Relaxed structures from a DFT study of interstitial Cu in SiO2 (P3221)

They can include metastable forms and reference structures, such as a clean host or a free molecule. Learned potentials proposed many of the starting structures, and made any amorphous part.

A periodic cell (CuO96Si48, charge -1), relaxed in HSE06:
145
Lattice="-12.2981 4.2602 0 -2.4596 -12.7805 0 7.3788 4.2602 10.8321" pbc="T T T"
Si -13.42 -6.267 0.021
Si -3.606 -6.264 0.004
Si -6.095 -1.952 -0.001
Si -8.582 2.22 0.037
Si -1.157 -2.049 0.059
O -7.15 -6.176 0.44
O -9.555 -1.757 0.625
O -7.099 2.441 0.62
O -4.564 -10.303 0.651
O -11.978 -5.999 0.662
O -2.2 -5.988 0.743
O -4.665 -1.662 0.676
O -12.014 2.377 0.745
O -4.668 -6.786 1.092
O -12.028 -2.482 1.13
O -7.106 -2.513 1.119
O -4.611 1.908 1.144
O -2.119 -11.06 1.175
O -2.223 -2.477 1.184
O -9.537 1.79 1.249
O -9.513 -6.575 1.352
Si -6.167 -6.534 1.645
Si -3.573 -10.812 1.814
Si -8.551 -2.246 1.792
Si -3.675 -2.218 1.818
Si -6.071 2.045 1.802
Si -1.143 -6.5 1.857
Si -11.002 -6.401 1.894
Si -10.988 1.973 1.918
O -6.602 -7.898 2.391
O -4.217 -3.598 2.43
O -1.667 0.596 2.447
O -1.661 -7.893 2.481
O -11.538 -7.795 2.523
O -9.092 -3.587 2.471
O -6.515 0.665 2.498
O 0.887 -3.66 2.628
O -6.126 -5.356 2.763
O -8.418 -1.071 2.883
O -6.051 3.182 2.943
O -3.503 -9.696 2.968
O -1.004 -5.409 3.034
O -11.055 -5.252 3.021
O -3.589 -1.106 2.98
O 1.369 -1.094 2.997
Si -5.205 -4.276 3.512
Si -7.535 -8.475 3.563
Si -2.596 -8.538 3.621
Si -7.489 0.006 3.615
Si -2.626 0.014 3.608
Si -10.072 -4.121 3.651
Si -9.99 4.298 3.652
Si -0.08 -4.302 3.762
O -3.581 -7.425 4.233
O -8.437 -7.323 4.215
O -6.12 -3.153 4.213
O -3.534 1.186 4.23
O -1.071 -3.132 4.293
O -10.941 -2.951 4.269
O -8.432 1.135 4.276
O 1.346 1.124 4.344
O -4.308 -4.958 4.665
O -4.136 3.675 4.719
O -1.702 -9.155 4.805
O -9.132 -4.847 4.758
O -6.582 -0.655 4.774
O -1.721 -0.622 4.771
O -9.031 3.641 4.773
O 0.775 -4.85 5
Si -3.742 -6.288 5.357
Si -8.562 -6.204 5.363
Si -6.076 -2.055 5.399
Si -1.155 -1.982 5.416
Si -8.536 2.257 5.426
Si -3.608 2.311 5.383
Si 1.285 2.267 5.477
Si 1.342 -6.256 5.682
O -9.266 -2.068 5.771
O -4.562 -1.873 5.937
O -7.126 -5.935 6.045
O 0.306 -1.648 5.998
O -2.157 2.534 6.043
O -2.345 -5.951 6.067
O -7.09 2.485 6.09
O 2.738 2.489 6.122
O -0.004 -7.108 6.25
O -4.732 -6.812 6.516
O -4.606 1.826 6.548
O -7.072 6.007 6.515
O -2.124 -2.47 6.612
O 2.726 -2.468 6.573
O 0.275 1.797 6.643
O -6.943 -2.519 6.669
Si -1.274 -6.624 7.066
Si -6.148 -6.487 7.195
Si -8.481 -2.265 7.165
Si -3.615 -2.258 7.183
Si 1.281 -2.104 7.194
Si -6.051 2.012 7.223
Si -1.207 1.993 7.234
Si 3.812 2.012 7.219
O 1.523 -5.672 7.355
O -1.741 0.601 7.824
O -1.9 -7.879 7.851
O -8.956 -3.604 7.943
O -4.086 -3.646 7.878
O -6.478 0.617 7.884
O 3.372 0.638 7.914
O -4.233 4.936 7.858
O 0.624 -3.322 7.981
O -0.931 -5.441 8.182
O 3.93 -5.352 8.287
O -3.644 -1.101 8.301
O 1.385 -0.942 8.287
O -6.001 -5.379 8.357
Si 0.621 -4.87 8.362
O -6.015 3.119 8.392
O -1.191 3.068 8.439
O 3.941 3.125 8.37
Si -5.059 -4.26 9.015
Si -7.456 0.002 9.008
Si -2.652 -0.033 9.007
Si 2.368 0.067 9.032
Si -0.274 4.238 9.049
Si -5.092 4.259 9.039
Si 2.416 -8.546 9.055
Cu -1.719 -3.905 9.398
O -5.962 -3.127 9.694
O 3.932 -3.093 9.655
O -3.569 1.127 9.657
O 1.457 1.229 9.657
O -6.042 5.342 9.745
O -1.222 5.341 9.735
O 1.412 -7.54 9.8
O 1.001 -5.006 9.93
O -1.735 -0.69 10.135
O -4.126 -4.926 10.162
O -6.589 -0.644 10.205
O 3.242 -0.626 10.192
O -4.112 3.636 10.153
O 5.825 3.6 10.196
O 0.728 3.672 10.179
Si -1.324 -2.187 10.739
Si 1.377 -6.297 10.816
Si -3.624 2.248 10.811

A periodic cell (CuO96Si48, net moment 1 μB), relaxed in HSE06:
145
Lattice="-12.2981 4.2602 0 -2.4596 -12.7805 0 7.3788 4.2602 10.8321" pbc="T T T"
Si -3.633 -6.268 0.007
Si -10.992 -1.997 0.034
Si -1.159 -2.024 0.008
Si -8.556 2.25 0.02
Si -6.075 -1.927 0.071
O -4.56 -10.267 0.602
O -11.997 -6.071 0.607
O -2.172 -6.027 0.644
O -7.079 2.46 0.619
O -7.101 -6.046 0.678
O -9.55 -1.737 0.701
O -4.612 -1.689 0.694
O -12.01 2.458 0.67
O -4.566 1.792 1.047
O -9.55 -6.868 1.102
O -2.144 -11.055 1.171
O -4.626 -6.745 1.184
O -12.005 -2.49 1.189
O -2.17 -2.511 1.165
O -7.073 -2.435 1.229
O -9.549 1.78 1.196
Si -6.009 1.969 1.725
Si -3.603 -10.784 1.794
Si -10.992 -6.592 1.757
Si -6.08 -6.519 1.831
Si -1.173 -6.519 1.807
Si -3.613 -2.25 1.826
Si -11.002 2.001 1.842
Si -8.529 -2.191 1.863
O -6.402 0.514 2.303
O -11.539 -7.935 2.443
O -4.143 -3.641 2.438
O -1.706 0.633 2.434
O -6.562 -7.899 2.493
O -1.673 -7.898 2.463
O 0.805 -3.651 2.508
O -9.029 -3.568 2.53
O -10.862 -5.444 2.878
O -5.923 3.064 2.901
O -3.54 -9.664 2.952
O -6.026 -5.379 2.973
O -1.116 -5.389 2.966
O -3.512 -1.17 3.016
O 1.332 -1.134 2.989
O -8.434 -1.031 2.986
Si -7.383 0.092 3.515
Si -7.513 -8.571 3.609
Si -2.616 -8.525 3.612
Si -9.966 -4.329 3.59
Si -0.16 -4.284 3.626
Si -5.077 -4.247 3.605
Si -2.589 -0.003 3.624
Si -9.995 4.244 3.635
O -8.126 1.442 3.957
O -3.548 -7.375 4.242
O -5.987 -3.084 4.242
O 1.371 1.152 4.249
O -8.485 -7.458 4.254
O -10.987 -3.273 4.259
O -3.528 1.112 4.296
O -1.027 -3.154 4.354
O -6.526 -0.559 4.725
O -1.701 -9.144 4.785
O -9.059 -4.958 4.758
O 0.773 -5.023 4.758
O -4.154 -4.88 4.767
O -1.618 -0.62 4.753
O -9.086 3.633 4.797
O -4.136 3.603 4.788
Si 1.208 -6.45 5.417
Si -8.563 -6.345 5.416
Si -3.641 -6.265 5.405
Si -6.052 -1.948 5.382
Cu -9.709 0.192 5.429
Si -8.557 2.212 5.422
Si 1.287 2.252 5.421
Si -1.118 -1.974 5.457
Si -3.621 2.233 5.453
O -7.117 -6.086 6.07
O -2.194 -6.011 6.071
O -9.638 -1.862 6.083
O -4.617 -1.749 6.077
O 0.327 -1.687 6.099
O -7.068 2.477 6.053
O -2.169 2.49 6.101
O 2.739 2.51 6.067
O -7.107 -2.433 6.504
O 0.21 -6.898 6.568
O -4.642 -6.784 6.553
O -2.149 -2.449 6.602
O -4.621 1.738 6.614
O 0.289 1.757 6.589
O -7.123 5.959 6.569
O 2.854 -2.07 6.887
Si -6.088 -6.551 7.219
Si -1.211 -6.528 7.236
Si -8.528 -2.283 7.219
Si -3.613 -2.241 7.239
Si -6.095 1.993 7.224
Si 3.733 1.989 7.226
Si 1.311 -2.091 7.317
Si -1.16 1.984 7.251
O 0.844 -3.557 7.835
O -1.761 -7.867 7.914
O -8.964 -3.687 7.855
O -4.124 -3.632 7.871
O -6.605 0.614 7.889
O -1.677 0.601 7.892
O 3.161 0.661 7.916
O -4.123 4.858 7.893
O -1.011 -5.369 8.33
O 3.802 -5.395 8.345
O -5.993 -5.409 8.353
O -3.561 -1.134 8.409
O -6.006 3.104 8.397
O -1.088 3.083 8.431
O 3.864 3.133 8.358
O 1.184 -1.028 8.526
Si 2.361 -8.536 9.007
Si -5.065 -4.276 9.015
Si -0.082 -4.224 8.977
Si -7.548 -0.012 9.03
Si -5.072 4.238 9.041
Si -2.61 -0.008 9.058
Si 2.251 0.043 9.092
Si -0.201 4.257 9.075
O 1.46 -7.341 9.59
O -1.041 -3.115 9.632
O -6.028 -3.155 9.653
O 3.815 -3.154 9.708
O -3.524 1.14 9.716
O -6.008 5.386 9.676
O -1.169 5.372 9.707
O 1.376 1.206 9.764
O 0.873 -4.844 10.114
O -4.139 -4.894 10.182
O -6.626 -0.67 10.177
O -1.692 -0.646 10.221
O 3.22 -0.634 10.19
O -4.144 3.633 10.214
O 5.715 3.622 10.193
O 0.767 3.693 10.233
Si 1.379 -6.229 10.755
Si -6.084 -2.041 10.819
Si -1.152 -2.036 10.822

A periodic cell (CuO96Si48, charge +1), relaxed in HSE06:
145
Lattice="-12.2981 4.2602 0 -2.4596 -12.7805 0 7.3788 4.2602 10.8321" pbc="T T T"
Si -10.979 -1.997 0.013
Si -6.066 -1.965 0.028
Si -1.151 -2.028 0.045
Si -8.555 2.257 0.029
O -4.604 -10.258 0.628
O -2.161 -6.064 0.627
O -11.999 -5.998 0.588
O -7.094 -6.029 0.642
O -4.597 -1.737 0.642
O -7.082 2.493 0.634
O -9.529 -1.756 0.668
O -12 2.474 0.699
O -9.555 -6.843 1.064
O -4.633 -6.764 1.146
O -4.611 1.807 1.14
O -2.156 -11.004 1.153
O -11.991 -2.506 1.163
O -2.155 -2.532 1.199
O -7.057 -2.442 1.208
O -9.527 1.791 1.228
Si -10.992 -6.548 1.72
Si -3.613 -10.767 1.797
Si -6.084 -6.522 1.799
Si -1.154 -6.536 1.794
Si -3.618 -2.26 1.812
Si -8.521 -2.221 1.832
Si -6.064 2.025 1.791
Si -10.99 2.001 1.861
O -11.581 -7.902 2.358
O -6.597 -7.901 2.447
O -4.149 -3.64 2.442
O -1.692 0.634 2.428
O -1.665 -7.908 2.456
O -9.017 -3.605 2.484
O -11.469 0.613 2.525
O -6.56 0.641 2.458
O -10.847 -5.458 2.895
O -1.085 -5.404 2.948
O -3.541 -9.662 2.967
O -6.017 -5.4 2.954
O -8.476 -1.079 2.985
O -3.56 -1.134 2.965
O 1.363 -1.142 3.028
O -6.012 3.13 2.964
Si -7.524 -8.519 3.61
Si -2.617 -8.514 3.61
Si -9.955 -4.318 3.575
Si -5.082 -4.262 3.598
Si -0.146 -4.297 3.628
Si -7.495 0.034 3.61
Si -2.619 0.01 3.59
Si -10.01 4.314 3.573
O -3.56 -7.366 4.229
O -10.974 -3.242 4.219
O -6.011 -3.105 4.228
O 1.371 1.187 4.243
O -8.468 -7.39 4.26
O -1.048 -3.167 4.322
O -3.543 1.142 4.258
O -8.404 1.203 4.297
O -1.679 -0.635 4.73
O -8.998 3.759 4.716
O -1.695 -9.113 4.793
O 0.783 -4.999 4.778
O -9.048 -4.897 4.772
O -4.164 -4.877 4.771
O -6.619 -0.618 4.797
O -4.137 3.637 4.77
Si 1.209 -6.434 5.388
Si -8.537 -6.279 5.424
Si -3.64 -6.263 5.401
Si -6.076 -2.012 5.403
Si -1.18 -1.992 5.416
Si -3.617 2.26 5.418
Si 1.289 2.285 5.425
Si -8.465 2.416 5.375
O -2.181 -6.021 6.044
O -7.089 -6.037 6.073
O -9.606 -1.918 6.084
O -4.643 -1.768 6.077
O 0.265 -1.684 6.07
O -2.172 2.503 6.079
O 2.744 2.518 6.074
O -7.064 2.618 6.104
Cu 2.758 -4.26 6.15
O -7.097 -2.549 6.54
O 2.735 -2.361 6.51
O 0.232 -6.892 6.56
O -4.629 -6.775 6.566
O -2.177 -2.477 6.581
O -4.637 1.757 6.567
O 0.289 1.769 6.579
O -7.097 6.022 6.578
Si -6.077 -6.535 7.225
Si -1.204 -6.535 7.214
Si -3.629 -2.253 7.237
Si 1.258 -2.141 7.231
Si -6.066 2.028 7.24
Si -1.165 1.999 7.233
Si 3.752 2.01 7.226
Si -8.511 -2.37 7.251
O 0.854 -3.588 7.823
O -6.664 0.644 7.814
O -1.753 -7.867 7.904
O -9.012 -3.721 7.92
O -4.13 -3.637 7.884
O -1.677 0.608 7.859
O 3.231 0.627 7.868
O -4.136 4.87 7.878
O -1.024 -5.368 8.306
O 3.817 -5.412 8.316
O -5.998 -5.411 8.378
O -3.564 -1.126 8.387
O 1.357 -1.08 8.41
O -5.975 3.096 8.437
O -1.098 3.097 8.413
O 3.826 3.108 8.405
Si -5.071 -4.272 9.03
Si -0.101 -4.241 8.976
Si -7.548 -0.004 8.999
Si -2.613 0.005 9.027
Si 2.309 -8.562 9.078
Si 2.321 0.04 9.061
Si -5.048 4.259 9.059
Si -0.196 4.257 9.065
O -1.027 -3.088 9.593
O 1.399 -7.378 9.669
O -6.027 -3.139 9.661
O 3.803 -3.14 9.651
O -3.529 1.158 9.673
O 1.384 1.164 9.713
O -5.99 5.395 9.699
O -1.147 5.372 9.726
O 0.828 -4.872 10.127
O -6.611 -0.64 10.134
O -4.149 -4.89 10.199
O -1.682 -0.624 10.185
O 3.259 -0.629 10.182
O 5.687 3.613 10.248
O -4.111 3.655 10.221
O 0.778 3.662 10.206
Si 1.324 -6.242 10.814
Si -6.083 -2.006 10.807
Si -1.148 -2.013 10.791
Si 3.757 -2.02 10.823

A periodic cell (CuO96Si48, charge +2, net moment 1 μB), relaxed in HSE06:
145
Lattice="-12.2981 4.2602 0 -2.4596 -12.7805 0 7.3788 4.2602 10.8321" pbc="T T T"
Si -6.108 -10.52 0.012
Si -6.063 -2.012 0.019
Si -8.51 2.243 0.026
Si -8.493 -6.329 0.073
Si -3.63 -6.232 0.07
O -4.642 -10.218 0.613
O -11.976 -5.989 0.589
O -2.137 -5.999 0.61
O -9.531 -1.836 0.589
O -11.983 2.51 0.602
O -7.059 -6.122 0.746
O -4.606 -1.78 0.657
O -7.057 2.479 0.665
O -2.198 -10.867 1.052
O -12.008 -2.542 1.104
O -9.558 -6.812 1.172
O -7.071 -2.521 1.174
O -2.137 -2.491 1.174
O -9.53 1.788 1.185
O -4.601 1.757 1.209
O -4.581 -6.701 1.274
Si -3.641 -10.712 1.77
Si -11.013 -6.521 1.792
Si -1.149 -6.519 1.778
Si -8.533 -2.279 1.794
Si -3.592 -2.252 1.815
Si -11.006 2.01 1.784
Si -6.06 2.006 1.839
Si -6.04 -6.513 1.934
O -11.604 -7.887 2.393
O -1.689 -7.905 2.385
O -11.507 0.611 2.404
O -1.681 0.676 2.403
O -9.065 -3.64 2.461
O -4.102 -3.626 2.481
O -6.577 0.638 2.514
O -6.494 -7.889 2.633
O -10.939 -5.402 2.943
O -1.063 -5.414 2.939
O -8.47 -1.134 2.93
O 1.297 -1.128 2.945
O -3.549 -9.639 2.962
O -6.008 -5.331 3.035
O -3.52 -1.123 2.968
O -5.992 3.153 2.968
Si -2.601 -8.494 3.581
Si -10.016 -4.261 3.608
Si -0.137 -4.262 3.57
Si -7.568 0.008 3.61
Si -2.581 0.03 3.574
Si -10.069 4.285 3.566
Si -7.538 -8.521 3.687
Si -5.014 -4.23 3.659
O -3.532 -7.347 4.212
O -10.968 -3.122 4.231
O -1.071 -3.104 4.19
O -8.536 1.136 4.232
O 1.32 1.183 4.207
O -8.49 -7.378 4.292
O -3.54 1.119 4.289
O -5.853 -3.043 4.367
O -1.66 -9.095 4.744
O -1.617 -0.581 4.719
O -9.143 3.657 4.729
O -9.094 -4.873 4.781
O -4.089 -4.86 4.814
O 0.769 -4.873 4.754
O -6.671 -0.595 4.83
O -4.257 3.574 4.909
Si -1.126 -1.979 5.33
Si -3.602 -6.274 5.41
Si 1.266 -6.265 5.39
Si -8.562 -6.243 5.437
Si -8.63 2.28 5.355
Si 1.301 2.294 5.377
Si -6.137 -1.953 5.488
Si -3.66 2.2 5.467
O -9.564 -1.769 6.019
O 2.755 2.485 6.032
O -7.148 2.557 5.963
O -2.161 -6.051 6.074
O -7.098 -5.994 6.063
O 0.281 -1.777 6.065
O -2.256 2.435 6.19
O -2.213 -2.471 6.444
O -4.777 -1.563 6.379
O -4.637 -6.799 6.529
O 0.284 1.805 6.53
O 0.298 -6.752 6.582
O -7.135 -2.493 6.625
O 2.75 -2.479 6.584
O -4.726 1.628 6.617
O -7.09 6.04 6.611
Si -6.184 2.142 7.138
Si -6.077 -6.531 7.185
Si -1.155 -6.528 7.236
Si -8.623 -2.28 7.209
Si -3.573 -2.319 7.214
Si 1.285 -2.259 7.23
Si 3.734 2.003 7.221
Si -1.122 2.013 7.252
O -6.692 0.705 7.85
O -4.152 4.878 7.837
O -1.657 -7.902 7.902
O 3.175 -7.9 7.875
O -4.079 -3.662 7.877
O 0.791 -3.643 7.879
O -1.542 0.593 7.927
O 3.223 0.613 7.858
Cu -5.056 -0.189 8.144
O -6.065 3.184 8.326
O -5.96 -5.427 8.358
O -1.107 -5.381 8.372
O 3.738 -5.382 8.357
O -3.443 -1.134 8.408
O 1.345 -1.137 8.384
O -1.061 3.111 8.418
O 3.772 3.115 8.39
Si 2.251 -8.535 9.041
Si -5.028 -4.32 9.03
Si -0.161 -4.262 9.027
Si 4.634 -4.265 9.03
Si 2.293 0 9.022
Si -5.078 4.284 9.004
Si -2.414 0 9.112
Si -0.125 4.258 9.063
O -5.96 -3.158 9.645
O -3.546 1.046 9.63
O 1.337 -7.386 9.695
O -1.081 -3.093 9.662
O 1.368 1.135 9.683
O -6.002 5.393 9.685
O -1.081 5.382 9.703
O 3.797 -3.181 9.802
O -6.399 -0.657 9.865
O -4.142 3.559 10.097
O -4.088 -4.895 10.189
O 0.735 -4.884 10.208
O 3.226 -0.65 10.169
O 0.797 3.635 10.226
O 5.678 3.632 10.175
O -1.588 -0.637 10.296
Si -6.031 -2.015 10.769
Si -3.615 2.223 10.802
Si 6.222 2.268 10.83

A periodic cell (CuO96Si48, charge +1), relaxed in HSE06:
145
Lattice="-12.2981 4.2602 0 -2.4596 -12.7805 0 7.3788 4.2602 10.8321" pbc="T T T"
Si -6.08 -10.527 0.002
Si -13.502 -6.276 0.003
Si -8.503 -6.321 0.037
Si -3.653 -6.217 0.039
Si -6.079 -1.993 0.002
Si -1.161 -1.99 0.023
Si -8.528 2.268 0.015
O -4.626 -10.272 0.649
O -12.048 -5.982 0.628
O -2.154 -6.015 0.584
O -4.622 -1.767 0.645
O -11.998 2.513 0.648
O -7.069 -6.119 0.718
O -9.538 -1.765 0.665
O -7.075 2.509 0.658
O -9.59 -6.776 1.128
O -12.016 -2.545 1.087
O -2.197 -11.043 1.155
O -7.078 -2.515 1.156
O -2.165 -2.48 1.185
O -9.533 1.77 1.17
O -4.619 1.76 1.165
O -4.586 -6.704 1.254
Si -3.644 -10.78 1.822
Si -11.036 -6.514 1.78
Si -1.16 -6.526 1.752
Si -8.523 -2.271 1.818
Si -3.629 -2.257 1.816
Si -10.994 2 1.801
Si -6.07 2.005 1.814
Si -6.053 -6.538 1.893
O -11.576 -7.893 2.405
O -1.709 -7.897 2.385
O -9.054 -3.652 2.45
O -11.49 0.598 2.413
O -6.516 -7.93 2.549
O -4.153 -3.638 2.46
O -6.586 0.627 2.466
O -1.722 0.634 2.473
O -10.934 -5.408 2.944
O -1.064 -5.414 2.913
O -3.54 -9.664 2.978
O -6.026 -5.391 3.024
O -8.428 -1.163 2.985
O -3.576 -1.145 2.984
O 1.341 -1.15 2.97
O -5.992 3.126 2.971
Si -2.599 -8.506 3.584
Si -10 -4.274 3.599
Si -5.062 -4.258 3.638
Si -0.13 -4.28 3.568
Si -7.51 -0.006 3.622
Si -2.638 -0.01 3.631
Si -10.025 4.268 3.585
Si -7.523 -8.535 3.653
O -3.532 -7.375 4.246
O -10.951 -3.136 4.223
O -1.056 -3.122 4.196
O 1.356 1.154 4.239
O -8.46 -7.378 4.26
O -5.982 -3.118 4.31
O -8.466 1.12 4.262
O -3.577 1.105 4.318
O -1.622 -9.104 4.719
O 0.78 -4.898 4.745
O -9.081 3.641 4.732
O -9.08 -4.888 4.771
O -4.109 -4.873 4.784
O -6.563 -0.606 4.793
O -1.692 -0.643 4.776
O -4.194 3.603 4.852
Si -8.539 -6.258 5.418
Si -3.605 -6.268 5.415
Si 1.292 -6.282 5.386
Si -6.063 -1.989 5.445
Si -1.122 -2.024 5.367
Si -8.577 2.267 5.384
Si 1.329 2.295 5.379
Si -3.659 2.224 5.469
O -9.534 -1.801 6.007
O 0.312 -1.762 6.039
O -7.124 2.542 6.035
O 2.784 2.497 6.031
O -7.084 -6 6.058
O -2.156 -6.035 6.067
O -4.603 -1.755 6.128
O -2.221 2.46 6.138
O -2.112 -2.579 6.525
O 0.309 1.842 6.541
O -4.627 -6.765 6.56
O 0.308 -6.766 6.566
O 2.758 -2.488 6.576
O -7.067 -2.43 6.63
O -4.701 1.724 6.623
O -7.069 6.014 6.585
Si -6.076 -6.506 7.208
Si -1.143 -6.528 7.22
Si -8.564 -2.255 7.204
Si -3.533 -2.338 7.193
Si 1.3 -2.247 7.219
Si -1.12 2.033 7.231
Si 3.768 2.006 7.212
Si -6.156 2.098 7.214
O -1.659 -7.902 7.878
O -4.085 -3.652 7.904
O -9.043 -3.629 7.878
O 0.79 -3.626 7.867
O -1.528 0.611 7.884
O 3.24 0.631 7.866
O -6.703 0.709 7.935
O -4.147 4.904 7.864
O 3.722 -5.356 8.34
Cu -5.071 -0.261 8.295
O -5.989 -5.386 8.367
O -1.068 -5.402 8.372
O -3.377 -1.163 8.361
O 1.364 -1.12 8.37
O -1.077 3.136 8.401
O 3.835 3.13 8.365
O -6.055 3.186 8.374
Si 2.309 -8.521 9.027
Si -5.061 -4.267 9.042
Si -0.134 -4.269 9.021
Si 2.293 0.024 9.02
Si -5.066 4.284 9.029
Si -0.138 4.279 9.044
Si 4.597 -4.244 9.07
Si -2.413 -0.006 9.056
O -5.996 -3.1 9.648
O 1.376 -7.382 9.674
O -1.077 -3.136 9.673
O 3.701 -3.111 9.728
O -3.444 1.08 9.666
O 1.358 1.169 9.652
O -5.992 5.395 9.715
O -1.076 5.425 9.673
O -6.682 -0.643 10.148
O -4.114 3.582 10.123
O -4.147 -4.87 10.217
O 0.794 -4.884 10.184
O -1.546 -0.64 10.225
O 3.203 -0.597 10.202
O 5.699 3.637 10.186
O 0.778 3.657 10.216
Si -3.587 2.235 10.817

A periodic cell (CuO96Si48, charge +1), relaxed in HSE06:
145
Lattice="-12.2981 4.2602 0 -2.4596 -12.7805 0 7.3788 4.2602 10.8321" pbc="T T T"
Si -10.968 -1.967 0.045
Si -6.066 -1.995 0.005
Si -1.151 -1.983 0.012
Si -8.573 2.231 0.061
O -4.578 -10.264 0.618
O -2.161 -6.077 0.582
O -12.004 -5.984 0.607
O -4.608 -1.755 0.637
O -7.086 -6.029 0.662
O -9.533 -1.711 0.733
O -12.002 2.519 0.685
O -7.108 2.484 0.676
O -9.557 -6.825 1.069
O -4.62 -6.765 1.144
O -4.591 1.855 1.125
O -2.142 -11.012 1.169
O -11.994 -2.468 1.189
O -7.058 -2.484 1.183
O -2.15 -2.481 1.175
O -9.559 1.722 1.242
Si -10.992 -6.534 1.734
Si -3.604 -10.775 1.798
Si -1.185 -6.552 1.767
Si -6.066 -6.52 1.807
Si -8.495 -2.226 1.847
Si -3.613 -2.247 1.806
Si -11.021 2.011 1.847
Si -6.032 2.055 1.789
O -11.565 -7.892 2.383
O -1.674 -7.927 2.434
O -4.116 -3.634 2.445
O -6.46 0.643 2.449
O -1.681 0.626 2.434
O -6.569 -7.897 2.469
O -9.02 -3.58 2.524
O 0.718 -3.623 2.52
O -10.85 -5.437 2.905
O -1.199 -5.41 2.923
O -3.548 -9.669 2.971
O -5.989 -5.392 2.956
O 1.391 -1.162 3.033
O -8.363 -1.076 3.002
O -3.554 -1.127 2.965
O -5.995 3.146 2.972
Si -7.505 -8.509 3.628
Si -2.607 -8.532 3.607
Si -9.97 -4.299 3.605
Si -5.05 -4.26 3.6
Si -0.297 -4.287 3.593
Si -7.337 0.013 3.613
Si -2.605 0.007 3.602
Si -9.971 4.286 3.596
O -3.527 -7.378 4.246
O -10.991 -3.22 4.244
O -5.977 -3.11 4.245
O -8.447 -7.375 4.269
O -1.169 -3.176 4.331
O -3.528 1.143 4.269
O 1.4 1.134 4.289
O -8.299 1.171 4.31
Cu -9.974 0.255 4.518
O 0.692 -4.998 4.727
O -1.665 -0.635 4.747
O -8.947 3.694 4.706
O -1.669 -9.145 4.767
O -9.059 -4.89 4.792
O -4.13 -4.883 4.767
O -6.457 -0.602 4.792
O -4.128 3.635 4.79
Si 1.215 -6.41 5.423
Si -8.527 -6.267 5.436
Si -3.619 -6.266 5.408
Si -6.033 -2.027 5.431
Si -1.169 -1.993 5.441
Si -3.589 2.261 5.429
Si 1.313 2.269 5.434
Si -8.42 2.384 5.444
O -9.628 -1.807 6.034
O 0.328 -1.776 6.003
O -7.077 -6.02 6.081
O -2.17 -6.006 6.064
O -4.608 -1.833 6.131
O -2.133 2.508 6.065
O 2.769 2.524 6.071
O -6.996 2.603 6.114
O -7.13 -2.489 6.512
O 2.796 -2.423 6.517
O 0.23 -6.855 6.587
O -4.618 -6.77 6.567
O -4.579 1.755 6.602
O 0.315 1.779 6.602
O -7.077 6.017 6.591
O -2.123 -2.441 6.653
Si -6.061 -6.518 7.229
Si -1.206 -6.52 7.247
Si -8.566 -2.267 7.189
Si 1.326 -2.221 7.189
Si -1.148 2.004 7.238
Si 3.769 2.015 7.23
Si -3.587 -2.259 7.302
Si -6.015 2.02 7.269
O 0.845 -3.631 7.794
O -6.607 0.642 7.848
O -1.754 -7.867 7.911
O -9.06 -3.64 7.853
O -1.674 0.619 7.867
O 3.24 0.631 7.861
O -4.113 4.888 7.892
O -4.052 -3.647 7.967
O 3.805 -5.371 8.303
O -5.976 -5.388 8.374
O -1.041 -5.373 8.361
O -3.557 -1.107 8.429
O 1.376 -1.117 8.351
O -1.104 3.103 8.418
O 3.84 3.123 8.399
O -5.938 3.102 8.454
Si 2.318 -8.515 9.031
Si -0.089 -4.231 8.975
Si -7.554 0.005 8.991
Si 2.309 0.015 9.024
Si -5.056 -4.268 9.067
Si -2.594 0.024 9.052
Si -5.026 4.277 9.07
Si -0.193 4.254 9.072
O -1.012 -3.076 9.602
O 3.791 -3.125 9.624
O 1.393 -7.361 9.661
O -6.011 -3.121 9.667
O 1.371 1.144 9.68
O -3.494 1.184 9.714
O -5.978 5.413 9.696
O -1.14 5.369 9.74
O 0.857 -4.839 10.127
O -6.641 -0.633 10.154
O -1.653 -0.605 10.201
O 3.236 -0.627 10.173
O 0.775 3.643 10.207
O -4.092 3.684 10.244
O 5.719 3.654 10.188
O -4.192 -4.912 10.266
Si 1.349 -6.217 10.796
Si -6.086 -1.992 10.816
Si -1.137 -2.006 10.802
Si 3.745 -2.019 10.799
